Relaxed structures from a DFT study of flake-C13 adsorbed on Ir(111)

They can include metastable forms and reference structures, such as a clean host or a free molecule. Learned potentials proposed many of the starting structures, and made any amorphous part.

A slab (C13Ir150), relaxed in rev-vdW-DF2 with the first 100 atoms held:
163
Lattice="13.643 0 0 -6.8215 11.8152 0 0 0 27.5" pbc="T T F"
Ir 1.364 0.788 6
Ir 4.093 0.788 6
Ir 6.821 0.788 6
Ir 9.55 0.788 6
Ir 12.279 0.788 6
Ir 0 3.151 6
Ir 2.729 3.151 6
Ir 5.457 3.151 6
Ir 8.186 3.151 6
Ir 10.914 3.151 6
Ir -1.364 5.514 6
Ir 1.364 5.514 6
Ir 4.093 5.514 6
Ir 6.822 5.514 6
Ir 9.55 5.514 6
Ir -2.729 7.877 6
Ir 0 7.877 6
Ir 2.729 7.877 6
Ir 5.457 7.877 6
Ir 8.186 7.877 6
Ir -4.093 10.24 6
Ir -1.364 10.24 6
Ir 1.364 10.24 6
Ir 4.093 10.24 6
Ir 6.822 10.24 6
Ir 0 0 8.228
Ir 2.729 0 8.228
Ir 5.457 0 8.228
Ir 8.186 0 8.228
Ir 10.914 0 8.228
Ir -1.364 2.363 8.228
Ir 1.364 2.363 8.228
Ir 4.093 2.363 8.228
Ir 6.822 2.363 8.228
Ir 9.55 2.363 8.228
Ir -2.729 4.726 8.228
Ir 0 4.726 8.228
Ir 2.729 4.726 8.228
Ir 5.457 4.726 8.228
Ir 8.186 4.726 8.228
Ir -4.093 7.089 8.228
Ir -1.364 7.089 8.228
Ir 1.364 7.089 8.228
Ir 4.093 7.089 8.228
Ir 6.821 7.089 8.228
Ir -5.457 9.452 8.228
Ir -2.729 9.452 8.228
Ir 0 9.452 8.228
Ir 2.729 9.452 8.228
Ir 5.457 9.452 8.228
Ir 0 1.575 10.456
Ir 2.729 1.575 10.456
Ir 5.457 1.575 10.456
Ir 8.186 1.575 10.456
Ir 10.914 1.575 10.456
Ir -1.364 3.938 10.456
Ir 1.364 3.938 10.456
Ir 4.093 3.938 10.456
Ir 6.822 3.938 10.456
Ir 9.55 3.938 10.456
Ir -2.729 6.301 10.456
Ir 0 6.301 10.456
Ir 2.729 6.301 10.456
Ir 5.457 6.301 10.456
Ir 8.186 6.301 10.456
Ir -4.093 8.665 10.456
Ir -1.364 8.665 10.456
Ir 1.364 8.665 10.456
Ir 4.093 8.665 10.456
Ir 6.821 8.665 10.456
Ir -5.457 11.027 10.456
Ir -2.729 11.027 10.456
Ir 0 11.027 10.456
Ir 2.729 11.027 10.456
Ir 5.457 11.027 10.456
Ir 1.364 0.788 12.684
Ir 4.093 0.788 12.684
Ir 6.821 0.788 12.684
Ir 9.55 0.788 12.684
Ir 12.279 0.788 12.684
Ir 0 3.151 12.684
Ir 2.729 3.151 12.684
Ir 5.457 3.151 12.684
Ir 8.186 3.151 12.684
Ir 10.914 3.151 12.684
Ir -1.364 5.514 12.684
Ir 1.364 5.514 12.684
Ir 4.093 5.514 12.684
Ir 6.822 5.514 12.684
Ir 9.55 5.514 12.684
Ir -2.729 7.877 12.684
Ir 0 7.877 12.684
Ir 2.729 7.877 12.684
Ir 5.457 7.877 12.684
Ir 8.186 7.877 12.684
Ir -4.093 10.24 12.684
Ir -1.364 10.24 12.684
Ir 1.364 10.24 12.684
Ir 4.093 10.24 12.684
Ir 6.822 10.24 12.684
Ir 2.721 0 14.943
Ir 5.463 0.002 14.916
Ir 8.189 0.006 14.944
Ir 6.846 2.348 14.933
Ir -1.365 2.363 14.855
Ir 1.391 2.365 14.871
Ir 4.096 2.358 14.923
Ir 9.535 2.375 14.889
Ir -2.741 4.747 14.872
Ir 0.018 4.736 14.887
Ir 2.741 4.723 14.877
Ir 5.461 4.721 14.894
Ir 8.185 4.735 14.878
Ir -4.088 7.095 14.921
Ir -1.358 7.083 14.941
Ir 1.338 7.076 14.936
Ir 4.086 7.088 14.896
Ir 6.824 7.096 14.894
Ir 0.001 9.447 14.914
Ir 5.453 9.444 14.877
Ir -5.456 9.48 14.935
Ir -2.732 9.456 14.915
Ir 2.725 9.453 14.92
Ir 4.081 11.792 14.869
Ir 6.822 11.792 14.889
Ir 10.918 1.545 16.979
Ir 0.02 1.592 16.977
Ir -1.388 3.949 16.982
Ir 5.496 1.576 17.103
Ir 4.122 3.96 17.072
Ir 6.816 3.956 17.079
Ir 2.743 6.3 17.081
Ir 5.454 6.304 17.089
Ir 8.155 6.318 17.071
Ir 1.341 8.638 17.109
Ir 4.093 8.629 17.072
Ir -4.108 8.696 17.102
Ir -1.357 8.689 17.11
Ir 6.804 8.651 17.082
Ir -2.715 11.012 17.108
Ir -0.024 11.02 17.111
Ir 2.805 1.556 17.224
Ir 1.469 4.002 17.157
Ir 9.449 4.002 17.156
Ir -2.751 6.385 17.224
Ir 5.446 10.903 17.158
Ir 2.669 10.972 17.224
Ir 8.234 1.623 17.383
Ir 0.014 6.236 17.381
Ir -5.529 11.051 17.382
C 10.39 0.252 18.734
C 1.407 1.788 18.73
C -2.25 5.057 18.731
C 11.802 0.034 18.842
C 0.892 3.122 18.843
C 10.498 3.942 18.84
C 0.522 0.671 18.874
C 9.866 1.578 18.875
C -0.84 4.85 18.877
C 12.771 0.998 19.324
C 10.846 2.622 19.328
C -0.426 3.478 19.326
C -1.365 2.365 19.629

A slab (C13Ir150), relaxed in rev-vdW-DF2 with the first 100 atoms held:
163
Lattice="13.643 0 0 -6.8215 11.8152 0 0 0 27.5" pbc="T T F"
Ir 1.364 0.788 6
Ir 4.093 0.788 6
Ir 6.821 0.788 6
Ir 9.55 0.788 6
Ir 12.279 0.788 6
Ir 0 3.151 6
Ir 2.729 3.151 6
Ir 5.457 3.151 6
Ir 8.186 3.151 6
Ir 10.914 3.151 6
Ir -1.364 5.514 6
Ir 1.364 5.514 6
Ir 4.093 5.514 6
Ir 6.822 5.514 6
Ir 9.55 5.514 6
Ir -2.729 7.877 6
Ir 0 7.877 6
Ir 2.729 7.877 6
Ir 5.457 7.877 6
Ir 8.186 7.877 6
Ir -4.093 10.24 6
Ir -1.364 10.24 6
Ir 1.364 10.24 6
Ir 4.093 10.24 6
Ir 6.822 10.24 6
Ir 0 0 8.228
Ir 2.729 0 8.228
Ir 5.457 0 8.228
Ir 8.186 0 8.228
Ir 10.914 0 8.228
Ir -1.364 2.363 8.228
Ir 1.364 2.363 8.228
Ir 4.093 2.363 8.228
Ir 6.822 2.363 8.228
Ir 9.55 2.363 8.228
Ir -2.729 4.726 8.228
Ir 0 4.726 8.228
Ir 2.729 4.726 8.228
Ir 5.457 4.726 8.228
Ir 8.186 4.726 8.228
Ir -4.093 7.089 8.228
Ir -1.364 7.089 8.228
Ir 1.364 7.089 8.228
Ir 4.093 7.089 8.228
Ir 6.821 7.089 8.228
Ir -5.457 9.452 8.228
Ir -2.729 9.452 8.228
Ir 0 9.452 8.228
Ir 2.729 9.452 8.228
Ir 5.457 9.452 8.228
Ir 0 1.575 10.456
Ir 2.729 1.575 10.456
Ir 5.457 1.575 10.456
Ir 8.186 1.575 10.456
Ir 10.914 1.575 10.456
Ir -1.364 3.938 10.456
Ir 1.364 3.938 10.456
Ir 4.093 3.938 10.456
Ir 6.822 3.938 10.456
Ir 9.55 3.938 10.456
Ir -2.729 6.301 10.456
Ir 0 6.301 10.456
Ir 2.729 6.301 10.456
Ir 5.457 6.301 10.456
Ir 8.186 6.301 10.456
Ir -4.093 8.665 10.456
Ir -1.364 8.665 10.456
Ir 1.364 8.665 10.456
Ir 4.093 8.665 10.456
Ir 6.821 8.665 10.456
Ir -5.457 11.027 10.456
Ir -2.729 11.027 10.456
Ir 0 11.027 10.456
Ir 2.729 11.027 10.456
Ir 5.457 11.027 10.456
Ir 1.364 0.788 12.684
Ir 4.093 0.788 12.684
Ir 6.821 0.788 12.684
Ir 9.55 0.788 12.684
Ir 12.279 0.788 12.684
Ir 0 3.151 12.684
Ir 2.729 3.151 12.684
Ir 5.457 3.151 12.684
Ir 8.186 3.151 12.684
Ir 10.914 3.151 12.684
Ir -1.364 5.514 12.684
Ir 1.364 5.514 12.684
Ir 4.093 5.514 12.684
Ir 6.822 5.514 12.684
Ir 9.55 5.514 12.684
Ir -2.729 7.877 12.684
Ir 0 7.877 12.684
Ir 2.729 7.877 12.684
Ir 5.457 7.877 12.684
Ir 8.186 7.877 12.684
Ir -4.093 10.24 12.684
Ir -1.364 10.24 12.684
Ir 1.364 10.24 12.684
Ir 4.093 10.24 12.684
Ir 6.822 10.24 12.684
Ir 2.728 0.001 14.908
Ir 5.464 0.005 14.899
Ir -1.374 2.381 14.915
Ir 1.359 2.366 14.897
Ir 4.099 2.368 14.892
Ir 6.824 2.398 14.93
Ir 9.542 2.351 14.872
Ir -0.011 4.728 14.931
Ir 2.726 4.732 14.905
Ir 5.477 4.721 14.928
Ir 8.19 4.725 14.896
Ir 10.914 4.715 14.883
Ir -4.104 7.109 14.908
Ir -1.352 7.093 14.872
Ir 1.352 7.09 14.905
Ir 4.092 7.09 14.902
Ir 6.816 7.089 14.9
Ir -0.014 9.438 14.917
Ir 2.724 9.448 14.897
Ir 5.486 9.433 14.932
Ir 8.169 9.45 14.894
Ir -2.708 9.458 14.9
Ir 1.361 11.808 14.904
Ir 4.092 11.811 14.898
Ir 6.813 11.814 14.902
Ir -2.717 6.316 17.011
Ir 8.172 1.517 17.067
Ir 10.924 1.513 17.078
Ir -0.012 1.595 17.086
Ir 2.723 1.58 17.087
Ir 5.441 1.599 17.094
Ir 9.568 3.835 17.076
Ir 1.385 3.921 17.086
Ir 4.083 3.923 17.088
Ir 2.702 6.309 17.083
Ir 5.387 6.308 17.084
Ir 8.18 6.304 17.054
Ir 1.376 8.672 17.083
Ir 4.078 8.657 17.089
Ir -4.068 8.793 17.068
Ir -0.002 11.015 17.091
Ir 2.725 11.024 17.081
Ir 5.462 11.018 17.087
Ir -5.491 11.09 17.073
Ir -2.697 11.092 17.079
Ir 0.041 6.297 17.212
Ir -1.367 3.902 17.269
Ir -1.37 8.714 17.275
Ir 6.801 3.937 17.479
Ir 6.79 8.651 17.499
C -1.351 6.307 18.729
C -2.073 5.077 18.851
C -2.064 7.545 18.858
C 9.427 3.958 19.049
C -4.202 8.666 19.044
C 7.382 5.064 19.134
C 8.046 3.884 19.162
C 7.391 7.583 19.156
C 8.066 8.758 19.174
C 8.04 6.32 19.382
C 10.231 5.061 19.478
C -3.402 7.565 19.485
C 9.534 6.316 19.744
